Relaxed surfaces of USc6N8 (Fm-3m)

Miller indices refer to the conventional cell with roughly a = 9.1 Å. A slab's termination, or an adsorbate's site, needn't be the most stable one. Unless it was free, the lattice is the bulk crystal's, which may come from another functional.

A (100) slab (24 N, 18 Sc and 3 U atoms), relaxed in r2SCAN with the first 15 atoms held:
45
Lattice="6.4524 0 0 0 6.4524 0 0 0 26.9681" pbc="T T F"
N 3.226 3.226 12.273
N 3.226 0 12.414
Sc 1.613 1.613 12.414
Sc 4.839 1.613 12.414
N 0 3.226 12.414
Sc 1.613 4.839 12.414
Sc 4.839 4.839 12.414
N 0 0 12.556
U 0 0 14.696
Sc 3.226 0 14.696
N 1.513 1.513 14.696
N 4.94 1.513 14.696
Sc 0 3.226 14.696
N 1.513 4.94 14.696
N 4.94 4.94 14.696
N 0 0 7.673
N 3.226 3.226 7.939
N 3.226 0 7.989
Sc 1.537 1.537 7.954
Sc 4.916 1.537 7.954
N 0 3.226 7.989
Sc 1.537 4.916 7.954
Sc 4.916 4.916 7.954
Sc 3.226 0 10.146
N 1.71 1.71 10.136
N 4.743 1.71 10.136
Sc 0 3.226 10.146
U 3.226 3.226 10.102
N 1.71 4.743 10.136
N 4.743 4.743 10.136
N 0 0 16.818
N 3.226 0 16.996
Sc 1.642 1.642 16.971
Sc 4.81 1.642 16.971
N 0 3.226 16.996
Sc 1.642 4.81 16.971
Sc 4.81 4.81 16.971
N 3.226 3.226 17.177
Sc 3.226 0 19.123
Sc 0 3.226 19.123
N 1.774 1.774 19.167
N 4.678 1.774 19.167
N 1.774 4.678 19.167
N 4.678 4.678 19.167
U 3.226 3.226 19.414

A (311) slab (64 N, 48 Sc and 8 U atoms), relaxed in r2SCAN:
120
Lattice="6.4524 0 0 0 21.4003 0 0 0 26.4253" pbc="T T F"
Sc 4.638 3.024 8.027
N 3.418 4.616 8.101
Sc 3.228 7.79 8.053
Sc 1.374 13.608 8.057
N 0.13 15.057 8.218
N 4.65 9.209 8.523
N 1.845 9.254 8.504
N 6.282 4.03 8.622
N 3.008 14.644 8.613
N 1.597 20.192 8.6
N 4.869 20.256 8.564
U 0.025 0.005 8.81
U 3.254 10.743 8.931
Sc 4.935 15.86 9.079
Sc 1.58 16.214 9.137
Sc 1.679 5.07 9.159
Sc 6.442 10.514 9.218
Sc 3.205 21.394 9.193
Sc 4.904 5.467 9.313
N 4.932 1.488 9.505
N 1.635 11.978 9.526
N 4.739 11.849 9.699
N 1.428 1.276 9.751
N 3.221 17.523 9.849
N 3.237 6.929 9.876
N 6.429 17.474 9.948
N 0.049 6.8 9.999
Sc 4.872 18.955 10.233
Sc 0.076 2.844 10.407
Sc 3.321 13.66 10.43
Sc 1.541 19.005 10.36
Sc 1.658 8.289 10.614
Sc 4.797 8.322 10.66
N 6.419 20.551 10.877
N 3.206 9.881 10.955
N 0.008 9.734 11.123
N 1.578 4.438 11.177
N 4.754 15.105 11.15
N 3.226 20.472 11.156
N 4.91 4.549 11.283
N 1.73 15.207 11.257
Sc 1.553 0.438 11.747
Sc 4.882 0.429 11.757
Sc 1.625 11.218 11.846
Sc 4.805 11.196 11.85
Sc 0.016 16.579 11.846
U 3.25 16.563 11.806
U 0.045 5.848 11.909
Sc 3.255 5.849 11.95
N 6.438 1.923 12.488
N 4.935 7.232 12.526
N 3.216 12.641 12.474
N 1.743 17.914 12.534
N 1.554 7.224 12.555
N 4.711 17.875 12.569
N 3.254 1.913 12.658
N 0.013 12.581 12.664
Sc 3.236 19.444 13.095
Sc 1.648 3.399 13.225
Sc 4.874 3.41 13.2
Sc 1.641 14.116 13.195
Sc 4.867 14.093 13.23
Sc 0.01 8.766 13.33
N 0.028 4.896 13.768
N 3.239 15.628 13.761
N 3.211 4.886 13.937
N 1.485 10.335 13.856
N 4.969 10.295 13.892
N 1.709 20.978 13.9
N 4.78 20.985 13.871
N 6.442 15.569 13.952
Sc 0.029 0.96 14.475
U 3.271 0.962 14.516
U 0.024 11.646 14.619
Sc 3.242 11.631 14.58
Sc 1.579 17.013 14.576
Sc 4.851 16.991 14.58
Sc 1.656 6.38 14.668
Sc 4.779 6.371 14.678
N 1.684 2.26 15.142
N 4.804 2.371 15.248
N 4.956 13.002 15.168
N 0 7.738 15.269
N 1.528 13.104 15.275
N 3.234 18.475 15.303
N 3.192 7.658 15.549
N 6.432 18.328 15.471
Sc 1.57 19.888 15.765
Sc 4.884 19.92 15.811
Sc 3.303 3.965 16.019
Sc 0.095 14.55 15.995
Sc 4.767 9.205 16.065
Sc 1.646 9.255 16.192
N 3.275 0.009 16.426
N 3.202 10.736 16.477
N 0.011 21.28 16.55
N 6.448 10.687 16.576
N 4.654 5.533 16.674
N 1.513 16.36 16.727
N 1.706 5.321 16.92
N 4.861 16.231 16.899
Sc 1.678 1.342 17.112
Sc 6.431 6.816 17.232
Sc 3.216 17.695 17.207
Sc 4.905 1.739 17.266
Sc 4.806 11.996 17.288
Sc 1.709 12.35 17.347
U 0.028 17.467 17.494
U 3.252 6.805 17.615
N 3.056 2.779 17.803
N 4.823 8.018 17.825
N 6.234 13.565 17.813
N 1.643 7.953 17.861
N 1.424 19.001 17.902
N 5.071 18.955 17.921
N 3.356 13.153 18.207
N 0.192 2.193 18.324
Sc 1.412 3.785 18.399
Sc 4.601 14.601 18.368
Sc 0.002 20.419 18.373

A (210) slab (40 N, 30 Sc and 5 U atoms), relaxed in r2SCAN with the first 30 atoms held:
75
Lattice="9.1251 0 0 -4.5626 10.2022 0 0 0 24.7921" pbc="T T F"
N 4.563 3.124 10.707
Sc 2.281 3.061 10.834
Sc 6.844 3.061 10.834
N -2.14 8.162 10.834
U 0 8.162 10.834
N 2.14 8.162 10.834
N 0 2.997 10.961
N 0 10.075 11.791
Sc 2.281 0 11.854
Sc 6.844 0 11.854
N 0 0.127 11.918
N -2.281 5.101 11.854
Sc 0 5.101 11.854
N 2.281 5.101 11.854
Sc 4.563 5.101 11.854
N 0 7.205 12.748
U 0 2.04 12.874
N 2.14 2.04 12.874
N 6.986 2.04 12.874
Sc -2.281 7.142 12.874
Sc 2.281 7.142 12.874
N 4.563 7.078 13.001
N 0 3.954 13.831
Sc 2.281 4.081 13.895
Sc 6.844 4.081 13.895
N -2.281 9.182 13.895
Sc 0 9.182 13.895
N 2.281 9.182 13.895
Sc 4.563 9.182 13.895
N 4.563 4.208 13.958
N 0 1.937 7.895
N 4.563 2.205 7.901
N -2.288 7.252 7.94
Sc 0 7.264 7.875
N 2.288 7.252 7.94
Sc 1.977 2.22 7.957
Sc 7.148 2.22 7.957
Sc 4.563 7.336 7.971
U 4.563 4.042 8.638
N 4.563 9.137 8.746
N 2.461 3.986 8.89
N 6.664 3.986 8.89
Sc -2.413 9.079 8.928
N 0 9.094 8.863
Sc 2.413 9.079 8.928
N 4.563 5.868 9.607
Sc 0 0.915 9.745
N 2.259 1.012 9.748
N 6.866 1.012 9.748
Sc -2.239 6.039 9.676
Sc 2.239 6.039 9.676
Sc 4.563 1.053 9.767
N 0 6.266 9.762
N 0 1.053 14.828
Sc 2.309 1.051 15.002
Sc 6.816 1.051 15.002
N -2.384 6.123 15.061
N 2.384 6.123 15.061
U 4.563 6.141 15.079
N 4.563 0.945 15.204
Sc 4.563 3.081 15.732
N 4.563 8.104 15.726
N 2.263 3.076 15.789
N 6.862 3.076 15.789
Sc -2.24 8.237 15.797
Sc 2.24 8.237 15.797
Sc 0 2.987 15.892
N 0 8.371 15.889
Sc -2.042 4.861 16.81
Sc 2.042 4.861 16.81
N 4.563 4.872 16.793
N -1.897 10.035 16.88
N 1.897 10.035 16.88
N 0 4.596 17.116
U 0 10.072 17.084

A (211) slab (48 N, 36 Sc and 6 U atoms), relaxed in r2SCAN:
90
Lattice="6.4524 0 0 0 15.8052 0 0 0 26.5959" pbc="T T F"
Sc 4.985 5.601 7.864
N 1.624 9.431 7.89
N 4.895 9.502 7.952
Sc 4.628 13.705 8.137
U 0.025 10.594 8.371
N 3.397 15.259 8.462
N 3.441 6.594 8.695
Sc 3.21 10.513 8.737
N 6.365 6.566 8.848
Sc 3.115 2.536 8.921
N 6.274 14.59 8.892
N 4.579 3.995 9.228
Sc 1.613 7.853 9.217
N 4.919 11.939 9.328
N 1.423 11.664 9.497
Sc 4.915 8.031 9.565
Sc 1.677 15.505 9.6
N 1.781 3.798 9.719
Sc 4.884 0.096 9.816
N 6.432 9.41 10.253
U 3.202 5.264 10.389
Sc 0.079 13.113 10.44
N 3.233 9.259 10.5
N 3.235 1.402 10.631
Sc 0.036 5.373 10.561
N 6.44 1.282 10.745
N 1.724 6.456 11.321
Sc 1.522 10.443 11.311
N 4.691 6.465 11.387
Sc 4.849 10.582 11.364
Sc 1.593 2.641 11.538
N 1.579 14.533 11.47
N 4.913 14.647 11.61
Sc 4.807 2.637 11.658
N 3.229 4.08 12.228
Sc 3.193 7.899 12.237
N 6.444 11.841 12.32
N 6.413 3.968 12.391
U 0.034 15.803 12.448
Sc 3.239 0.013 12.479
N 3.28 11.809 12.484
N 1.521 1.208 13.34
N 4.923 1.285 13.307
Sc 1.611 5.236 13.323
Sc 4.837 5.301 13.273
N 1.697 9.252 13.289
N 4.747 9.329 13.256
Sc 1.654 13.146 13.276
Sc 4.88 13.196 13.32
Sc 0.013 10.524 14.117
U 3.26 10.539 14.148
N 0.054 14.533 14.112
N 3.187 6.569 14.205
N 3.218 14.5 14.276
Sc 6.419 2.638 14.359
N 0.002 6.457 14.367
Sc 1.581 7.9 14.938
N 1.687 11.695 14.986
Sc 4.819 7.896 15.058
N 4.806 11.808 15.126
N 1.465 4.072 15.209
Sc 1.623 15.76 15.232
Sc 4.748 0.094 15.285
N 4.95 4.08 15.275
N 3.214 9.254 15.851
Sc 3.262 5.163 16.034
N 0.009 9.134 15.965
N 0.007 1.278 16.096
U 6.428 5.272 16.207
Sc 3.305 13.229 16.156
N 3.206 1.127 16.343
Sc 1.658 10.44 16.78
N 5.007 6.739 16.877
Sc 1.689 2.506 17.031
Sc 4.903 10.837 16.996
N 4.65 14.678 17.099
N 1.693 14.403 17.268
Sc 4.839 2.683 17.379
N 1.353 6.542 17.368
N 3.139 3.971 17.748
Sc 6.341 8.001 17.675
N 3.047 11.752 17.704
Sc 6.436 0.024 17.859
N 0.215 3.943 17.901
N 0.171 11.083 18.134
U 3.251 15.748 18.225
Sc 1.401 12.637 18.459
N 1.668 1.035 18.644
N 4.85 1.106 18.706
Sc 1.759 4.936 18.732
